Relaxed structures from a DFT study of CHNH adsorbed on Ni-terminated δ-Ni2Si(100) (axes b < a < c)

They can include metastable forms and reference structures, such as a clean host or a free molecule. Learned potentials proposed many of the starting structures, and made any amorphous part.

A slab (CH2NNi48Si24), relaxed in rev-vdW-DF2 with the first 32 atoms held:
76
Lattice="10.2355 0 0 -0.551 10.2207 0 0 0 22.5" pbc="T T F"
Ni 0.311 1.679 6
Ni 7.85 4.234 6
Ni 5.154 6.789 6
Ni 2.457 9.344 6
Ni 4.737 0.949 6.646
Ni 2.041 3.504 6.646
Ni 9.58 6.059 6.646
Ni 6.883 8.614 6.646
Si 9.008 0.055 6.872
Si 6.311 2.61 6.872
Si 3.615 5.165 6.872
Si 0.918 7.72 6.872
Si 2.542 1.332 7.232
Si -0.155 3.887 7.232
Si 7.384 6.443 7.232
Si 4.687 8.998 7.232
Ni 8.507 2.226 7.459
Ni 5.81 4.782 7.459
Ni 3.114 7.337 7.459
Ni 0.417 9.892 7.459
Ni 6.777 0.401 8.104
Ni 4.081 2.956 8.104
Ni 1.384 5.511 8.104
Ni 8.923 8.067 8.104
Ni 0.762 2.154 8.508
Ni 8.3 4.709 8.508
Ni 5.604 7.264 8.508
Ni 2.907 9.819 8.508
Ni 9.268 0.329 9.154
Ni 6.571 2.884 9.154
Ni 3.874 5.439 9.154
Ni 1.178 7.994 9.154
Si 5.004 1.216 9.347
Si 2.292 3.771 9.258
Si 9.832 6.337 9.351
Si 7.142 8.887 9.351
Si 8.731 2.461 9.794
Si 6.037 5.015 9.783
Si 3.338 7.575 9.784
Si 0.639 10.129 9.795
Ni 2.779 1.574 9.894
Ni 0.073 4.134 9.91
Ni 7.616 6.687 9.937
Ni 4.921 9.243 9.935
Ni 7.195 0.84 10.54
Ni 1.769 5.966 10.548
Ni 9.336 8.507 10.536
Ni 4.511 3.363 10.574
Ni 7.897 4.285 11.033
Ni 5.191 6.83 11.048
Ni 2.504 9.386 11.032
Ni 0.346 1.719 11.085
Ni 2.032 3.488 11.445
Ni 4.704 0.946 11.585
Ni 9.588 6.021 11.59
Ni 6.865 8.594 11.582
Si 3.584 5.134 12.025
Si 2.521 1.305 12.203
Ni 8.456 2.209 12.226
Si -0.164 3.86 12.236
Ni 5.807 4.751 12.216
Ni 3.08 7.327 12.229
Ni 0.398 9.84 12.222
Si 6.207 2.529 12.313
Si 7.385 6.427 12.265
Si 0.846 7.615 12.297
Si 4.671 8.991 12.264
Si 8.395 10.212 12.282
Ni 6.74 0.362 12.904
Ni 8.889 8.028 12.903
Ni 3.962 2.964 12.981
Ni 1.439 5.37 12.96
N 3.054 3.628 14.54
C 2.1 4.516 14.498
H 3.28 3.26 15.473
H 1.628 4.777 15.466

A slab (CH2NNi48Si24), relaxed in rev-vdW-DF2 with the first 32 atoms held:
76
Lattice="10.2355 0 0 -0.551 10.2207 0 0 0 22.5" pbc="T T F"
Ni 0.311 1.679 6
Ni 7.85 4.234 6
Ni 5.154 6.789 6
Ni 2.457 9.344 6
Ni 4.737 0.949 6.646
Ni 2.041 3.504 6.646
Ni 9.58 6.059 6.646
Ni 6.883 8.614 6.646
Si 9.008 0.055 6.872
Si 6.311 2.61 6.872
Si 3.615 5.165 6.872
Si 0.918 7.72 6.872
Si 2.542 1.332 7.232
Si -0.155 3.887 7.232
Si 7.384 6.443 7.232
Si 4.687 8.998 7.232
Ni 8.507 2.226 7.459
Ni 5.81 4.782 7.459
Ni 3.114 7.337 7.459
Ni 0.417 9.892 7.459
Ni 6.777 0.401 8.104
Ni 4.081 2.956 8.104
Ni 1.384 5.511 8.104
Ni 8.923 8.067 8.104
Ni 0.762 2.154 8.508
Ni 8.3 4.709 8.508
Ni 5.604 7.264 8.508
Ni 2.907 9.819 8.508
Ni 9.268 0.329 9.154
Ni 6.571 2.884 9.154
Ni 3.874 5.439 9.154
Ni 1.178 7.994 9.154
Si 4.99 1.225 9.321
Si 7.145 8.882 9.322
Si 2.292 3.783 9.357
Si 9.845 6.325 9.357
Si 8.745 2.478 9.744
Si 6.042 5.027 9.787
Si 3.345 7.581 9.79
Si 0.65 10.137 9.787
Ni 2.769 1.583 9.931
Ni 7.622 6.683 9.931
Ni 4.935 9.258 9.918
Ni 0.076 4.131 9.956
Ni 4.472 3.422 10.523
Ni 1.805 5.956 10.537
Ni 9.366 8.483 10.523
Ni 7.242 0.891 10.61
Ni 5.194 6.845 11.044
Ni 2.511 9.388 11.045
Ni 0.27 1.713 11.061
Ni 7.886 4.194 11.06
Ni 4.736 0.917 11.546
Ni 6.851 8.611 11.547
Ni 2.006 3.458 11.59
Ni 9.535 6.022 11.591
Si 6.257 2.566 12.087
Si 8.415 10.219 12.087
Ni 5.772 4.772 12.207
Ni 3.085 7.306 12.219
Ni 0.409 9.853 12.207
Si 2.537 1.303 12.262
Si -0.18 3.86 12.289
Si 3.53 5.084 12.286
Si 7.355 6.436 12.262
Si 0.842 7.631 12.288
Si 4.674 8.985 12.266
Ni 8.477 2.195 12.547
Ni 4.072 2.903 12.866
Ni 1.342 5.467 12.9
Ni 8.871 8.055 12.866
Ni 6.729 0.35 12.995
C 8.197 1.901 14.399
N 7.336 0.993 14.711
H 8.731 2.462 15.188
H 7.136 0.783 15.695
